Relaxed structures: Ge/Si0.75Ge0.125Sn0.125 on Ge(001)

Each layer is strained to the substrate's lattice, and an alloy is one quasirandom cell.

A superlattice of the two layers (Ge54Si37Sn5), relaxed in r2SCAN:
96
Lattice="7.9903 0 0 0 7.9903 0 0 0 33.5852" pbc="T T T"
Ge 7.982 0.018 0.644
Ge 3.992 4.02 0.635
Ge 3.993 7.97 0.641
Ge 7.983 3.977 0.699
Ge 2.007 4.007 2.085
Ge 5.974 4.002 2.088
Ge 1.993 7.981 2.069
Ge 5.988 7.986 2.072
Ge 2.006 1.996 3.488
Ge 5.979 1.996 3.494
Ge 1.993 5.997 3.506
Ge 5.991 5.997 3.503
Ge 3.991 1.994 4.923
Ge 7.989 1.998 4.906
Ge 3.993 5.996 4.921
Ge 7.986 5.994 4.925
Ge 3.994 0 6.34
Ge 7.989 0.005 6.338
Ge 3.993 3.996 6.34
Ge 7.989 3.992 6.339
Ge 2 0 7.757
Ge 5.988 0 7.757
Ge 1.997 3.994 7.763
Ge 5.991 3.994 7.763
Ge 2.002 1.992 9.18
Ge 5.989 1.992 9.181
Ge 2.002 5.997 9.181
Ge 5.99 5.997 9.182
Ge 0.001 1.982 10.591
Ge 3.996 1.997 10.61
Ge 0.001 6.005 10.594
Ge 3.996 5.991 10.613
Ge 0.003 0 12.04
Ge 3.997 0.001 12.036
Ge 0.002 3.992 11.977
Ge 3.997 3.991 12.04
Ge 1.965 3.989 13.424
Ge 6.03 3.991 13.422
Ge 2.004 0.002 13.467
Ge 5.991 0.001 13.463
Ge 1.978 2.015 14.876
Ge 6.021 2.015 14.868
Ge 1.981 5.97 14.857
Ge 6.017 5.972 14.857
Ge 4.004 2.114 16.243
Ge 4 5.872 16.23
Ge 0 1.985 16.349
Ge 0.003 6 16.32
Si 0.001 4.007 17.676
Si 4.003 3.999 17.712
Si 0.003 7.971 17.743
Sn 4.001 7.982 17.718
Si 1.971 4.004 19.008
Si 6.031 4.021 19.021
Si 1.89 7.976 19.157
Si 6.11 7.956 19.16
Si 1.955 2.039 20.369
Ge 6.055 2.033 20.433
Si 1.99 5.945 20.415
Si 6.019 5.949 20.437
Si 3.945 2.114 21.637
Si 3.994 5.865 21.711
Si 0.076 2.019 21.823
Ge 0.022 5.963 21.847
Sn 3.947 0.038 23.104
Si 3.968 3.941 23.11
Si 0.072 0.041 23.183
Si 0.034 3.946 23.185
Si 5.993 3.876 24.395
Ge 6.099 0.131 24.535
Si 1.998 3.965 24.53
Si 1.916 0.021 24.67
Si 2.05 5.946 25.866
Sn 5.921 5.931 25.881
Si 1.966 2.04 25.98
Ge 6.028 2.083 25.993
Si 3.962 2.118 27.273
Si 3.854 5.864 27.337
Si 0.034 2.046 27.426
Sn 0.111 5.972 27.504
Sn 3.96 0.016 28.738
Si 3.946 3.97 28.746
Si 0.024 0.146 28.868
Si 0.022 3.868 28.919
Si 5.951 3.994 30.112
Si 6.076 0.008 30.195
Si 2.02 3.948 30.197
Si 1.905 0.054 30.274
Ge 5.97 2.019 31.542
Si 1.999 5.982 31.486
Si 5.981 5.98 31.46
Si 2.004 2.018 31.599
Si 3.995 6.001 32.804
Ge 7.98 5.962 32.843
Si 0.008 2.028 32.891
Si 3.974 1.996 32.909
